Relaxed point defects in SrZnGe (P63/mmc)

Each is one defect in a periodic cell, named by the atoms that it adds and removes. Nearby atoms may have rearranged, and its site needn't be the most stable one. Unless it was free, the lattice is the bulk crystal's, which may come from another functional.

One Sr vacancy (Ge16Sr15Zn16), relaxed in r2SCAN:
47
Lattice="10.8484 -3.758 0 -6.509 -3.758 8.9926 -4.3394 -22.5479 17.9852" pbc="T T T"
Zn 0 -2.428 2.209
Ge 8.665 -5.018 2.313
Sr -2.168 -3.761 4.496
Sr 2.17 -3.758 4.496
Ge 4.337 -10.048 6.661
Ge 2.145 -6.252 6.661
Zn -0.005 -5.011 6.733
Zn 2.24 -8.728 6.792
Zn 6.442 -8.73 6.783
Ge -2.189 -6.249 6.776
Sr -2.17 -11.274 8.993
Sr 2.199 -11.23 8.998
Sr -4.368 -7.466 8.993
Sr 0.052 -7.513 8.998
Ge 6.49 -16.295 11.208
Zn -2.178 -13.792 11.212
Ge -0.002 -12.529 11.221
Ge 4.337 -12.503 11.209
Zn -4.355 -10.022 11.212
Ge -2.173 -8.769 11.221
Zn 2.172 -13.775 11.252
Zn -0.001 -10.022 11.265
Sr 2.178 -18.785 13.487
Sr -4.344 -15.023 13.489
Sr 0 -15.032 13.489
Sr -6.504 -11.283 13.489
Sr -2.178 -11.279 13.491
Zn 0.001 -20.042 15.713
Zn -2.172 -16.289 15.726
Ge 2.173 -21.295 15.757
Zn 4.355 -20.042 15.765
Ge -4.337 -17.561 15.769
Ge 0.002 -17.534 15.757
Zn 2.178 -16.271 15.765
Ge -6.49 -13.769 15.77
Sr -0.052 -22.551 17.979
Sr -6.48 -18.84 17.985
Sr -2.199 -18.834 17.979
Zn 0.005 -25.053 20.244
Ge 2.189 -23.815 20.201
Zn -6.442 -21.334 20.195
Zn -2.24 -21.336 20.185
Ge -2.145 -23.812 20.317
Ge -4.337 -20.016 20.317
Sr -8.681 -22.545 22.481
Ge -8.665 -25.046 24.665
Zn 0 -27.636 24.768

One Zn vacancy (Ge16Sr16Zn15), relaxed in r2SCAN:
47
Lattice="10.8484 -3.758 0 -6.509 -3.758 8.9926 -4.3394 -22.5479 17.9852" pbc="T T T"
Ge 8.684 -5.005 2.241
Zn 0.014 -2.498 2.248
Sr 2.161 -3.752 4.49
Sr -2.165 -3.735 4.491
Ge 4.368 -10.034 6.744
Zn 2.197 -8.795 6.744
Zn 6.54 -8.755 6.744
Ge 2.171 -6.263 6.744
Ge -2.16 -6.205 6.744
Zn -0.009 -4.974 6.744
Sr 6.584 -11.319 8.907
Sr -0.06 -7.55 8.899
Sr 2.192 -11.282 8.998
Sr -6.509 -3.769 8.999
Ge 6.514 -16.279 11.248
Zn -2.156 -13.771 11.241
Ge 0.001 -12.526 11.241
Ge 4.347 -12.525 11.248
Zn 0.002 -10.021 11.221
Ge -2.17 -8.769 11.229
Zn 2.171 -13.777 11.261
Zn -4.35 -10.027 11.254
Sr -4.317 -15.04 13.483
Sr -2.169 -11.285 13.482
Sr 2.169 -18.702 13.575
Sr 0.075 -15.077 13.575
Sr -6.569 -11.308 13.582
Ge 2.173 -21.264 15.737
Zn -0.032 -20.035 15.737
Zn 4.367 -20.022 15.737
Ge -4.347 -17.555 15.737
Ge -0.047 -17.565 15.737
Zn -2.179 -16.316 15.737
Ge -6.453 -13.8 15.737
Sr 2.169 -18.702 17.899
Sr 0.005 -22.525 17.991
Sr -6.518 -18.784 17.992
Sr -2.175 -18.793 18.003
Zn 0.001 -25.051 20.213
Ge -2.169 -23.8 20.233
Ge 2.177 -23.799 20.226
Zn -6.52 -21.301 20.22
Ge -4.34 -20.043 20.245
Zn -2.168 -21.295 20.253
Sr 2.165 -26.309 22.464
Zn -0.005 -27.562 24.73
Ge -8.698 -25.051 24.73

One Ge vacancy (Ge15Sr16Zn16), relaxed in r2SCAN:
47
Lattice="10.8484 -3.758 0 -6.509 -3.758 8.9926 -4.3394 -22.5479 17.9852" pbc="T T T"
Ge 8.691 -5.03 2.248
Zn 0.006 -2.521 2.248
Sr 4.34 -7.505 4.526
Sr -2.173 -3.746 4.533
Ge 4.339 -10.021 6.744
Zn 2.167 -8.766 6.738
Zn 6.504 -8.772 6.744
Ge -2.173 -6.271 6.694
Zn 0.001 -5.014 6.738
Ge 2.17 -6.263 6.778
Sr -0.026 -7.531 8.942
Sr 2.167 -11.262 8.956
Sr 6.519 -11.279 8.963
Sr 4.339 -7.546 9
Ge 6.517 -16.265 11.241
Zn -2.18 -13.766 11.241
Zn 2.166 -13.697 11.241
Ge -0.013 -12.512 11.241
Ge 4.36 -12.529 11.241
Zn -4.319 -10.01 11.241
Zn -0.004 -10.002 11.241
Ge -2.165 -8.766 11.241
Sr -4.331 -15.04 13.525
Sr -0.026 -15.018 13.482
Sr -6.492 -11.264 13.473
Ge 2.17 -21.295 15.737
Zn -0.002 -20.04 15.744
Zn 4.334 -20.046 15.737
Ge 0 -17.537 15.703
Zn -2.169 -16.288 15.744
Zn 2.164 -16.288 15.681
Ge -6.517 -13.778 15.686
Ge -4.343 -17.545 15.788
Sr 0.009 -22.556 17.949
Sr 4.313 -22.534 17.992
Sr -2.152 -18.78 18.001
Sr 2.171 -18.779 17.956
Zn 0.015 -25.067 20.233
Ge -2.163 -23.819 20.233
Ge 2.159 -23.781 20.233
Zn -6.615 -21.356 20.233
Zn -2.1 -21.34 20.233
Sr -2.16 -26.311 22.511
Sr -8.705 -22.563 22.532
Sr -4.34 -22.578 22.474
Zn -0.006 -27.562 24.785
Ge -8.687 -25.052 24.78
